Relaxed crystal structures

TaCu2 (P6/mmm), relaxed in r2SCAN:
{"group": "P6/mmm", "cell": {"a": 4.235, "c": 2.599}, "sites": [["Ta", "1a", 0, 0, 0], ["Cu", "2d", "1/3", "2/3", 0.5]]}

TaAu2 (P6/mmm), relaxed in r2SCAN:
{"group": "P6/mmm", "cell": {"a": 4.645, "c": 2.745}, "sites": [["Ta", "1a", 0, 0, 0], ["Au", "2d", "1/3", "2/3", 0.5]]}

NbAg2 (P6/mmm), relaxed in r2SCAN:
{"group": "P6/mmm", "cell": {"a": 4.689, "c": 2.7}, "sites": [["Nb", "1a", 0, 0, 0], ["Ag", "2d", "1/3", "2/3", 0.5]]}

TaAg2 (P6/mmm), relaxed in r2SCAN:
{"group": "P6/mmm", "cell": {"a": 4.674, "c": 2.7}, "sites": [["Ta", "1a", 0, 0, 0], ["Ag", "2d", "1/3", "2/3", 0.5]]}
